Relaxed surfaces of RhTlMg7Sn15O40 (P1)

Miller indices refer to the conventional cell with roughly a = 10.3 Å, b = 7.9 Å, c = 10.3 Å, alpha = 90.0°, beta = 90.2°, gamma = 90.0°. A slab's termination, or an adsorbate's site, needn't be the most stable one. Unless it was free, the lattice is the bulk crystal's, which may come from another functional.

A (010) slab (14 Mg, 80 O, 2 Rh, 30 Sn and 2 Tl atoms), relaxed in r2SCAN with the first 64 atoms held:
128
Lattice="10.2783 0 0 -0.0446 10.3378 0 0 0 28.2864" pbc="T T F"
O 3.969 0.615 11.142
Sn 9.516 1.42 11.147
Rh 5.76 1.504 11.148
Mg 2.551 1.951 11.149
O 2.546 8.144 11.078
Mg 7.635 8.453 11.136
Sn 0.601 8.985 11.133
Sn 4.509 9.061 11.127
O 9.036 9.807 11.138
O 6.319 9.905 11.135
O 1.134 0.569 11.153
O 7.72 2.408 11.159
O 0.615 3.169 11.161
O 4.54 3.209 11.16
O 5.811 7.202 11.171
O 9.59 7.167 11.174
O 9.613 1.964 13.148
O 2.55 2.83 13.112
Mg 7.663 3.163 13.1
Sn 0.636 3.676 13.137
Sn 4.494 3.651 13.14
O 1.07 5.637 13.136
O 4.021 5.615 13.088
Sn 5.854 6.537 13.127
Sn 9.496 6.53 13.133
Tl 2.553 7.129 13.094
O 0.569 8.368 13.131
O 4.504 8.362 13.127
O 5.773 1.943 13.17
O 6.325 4.61 13.187
O 9.063 4.591 13.153
O 7.68 7.506 13.156
O 1.159 0.532 15.122
O 3.95 0.5 15.124
Sn 5.823 1.373 15.13
Sn 9.567 1.4 15.127
Mg 2.569 1.923 15.128
O 7.705 2.306 15.116
O 0.662 3.149 15.115
O 4.414 3.146 15.116
O 5.738 7.149 15.099
O 9.607 7.157 15.1
Mg 7.671 8.391 15.134
Sn 4.458 8.936 15.14
Sn 0.604 8.951 15.136
O 6.294 9.78 15.139
O 9.038 9.796 15.131
O 2.527 8.058 15.185
O 6.308 4.637 17.042
O 5.76 1.987 17.064
O 9.623 2.003 17.077
O 2.548 2.85 17.111
Mg 7.664 3.206 17.129
Sn 4.46 3.735 17.086
Sn 0.667 3.76 17.089
O 9.081 4.618 17.068
O 1.152 5.707 17.106
O 3.939 5.682 17.12
Sn 9.556 6.549 17.091
Sn 5.795 6.553 17.094
Mg 2.556 7.09 17.104
O 7.68 7.482 17.07
O 0.585 8.32 17.089
O 4.473 8.305 17.093
O 1.167 0.466 7.015
O 6.262 9.848 6.958
O 3.942 0.445 7.115
O 9.046 9.862 7.087
O 7.693 2.222 7.191
O 0.67 2.998 7.205
O 4.457 2.985 7.194
O 5.771 7.317 7.206
O 9.579 7.324 7.193
O 2.527 8.088 7.215
Sn 5.793 1.422 7.292
Sn 9.597 1.452 7.271
Mg 7.659 8.435 7.327
Sn 0.615 8.889 7.275
Sn 4.437 8.871 7.272
Mg 2.562 1.889 7.357
Sn 4.472 3.735 9.126
Sn 0.657 3.758 9.131
O 6.31 4.645 9.117
O 9.08 4.634 9.131
Sn 5.791 6.576 9.137
Sn 9.565 6.576 9.129
O 5.808 1.953 9.219
O 9.572 1.981 9.206
O 2.556 2.844 9.219
Mg 7.675 3.225 9.236
O 1.15 5.709 9.171
O 3.944 5.687 9.177
Mg 2.552 7.096 9.156
O 7.68 7.514 9.198
O 0.64 8.358 9.217
O 4.434 8.354 9.224
O 7.686 2.374 19.017
O 0.671 3.196 19.037
O 5.848 7.171 19.044
O 9.555 7.156 19.037
O 2.539 8.107 19.03
Mg 7.62 8.476 19.002
O 1.131 0.557 19.108
O 3.948 0.609 19.14
Sn 9.525 1.424 19.105
Rh 5.72 1.501 19.109
Mg 2.528 1.957 19.051
O 4.53 3.227 19.054
Sn 0.605 8.958 19.078
Sn 4.461 9.019 19.098
O 9.036 9.805 19.078
O 6.267 9.912 19.08
Mg 7.65 3.176 20.842
O 9.024 4.661 20.891
O 2.52 2.962 21.02
Sn 4.479 3.606 21.028
Sn 0.586 3.681 20.983
Sn 5.822 6.553 20.962
Sn 9.496 6.587 20.966
O 5.769 2.011 21.085
O 9.564 2.12 21.074
O 7.66 7.413 21.133
O 0.514 8.228 21.067
O 4.548 8.21 21.076
O 6.313 4.625 21.204
Tl 2.524 7.228 21.245
O 4.004 5.579 21.344
O 0.984 5.605 21.58
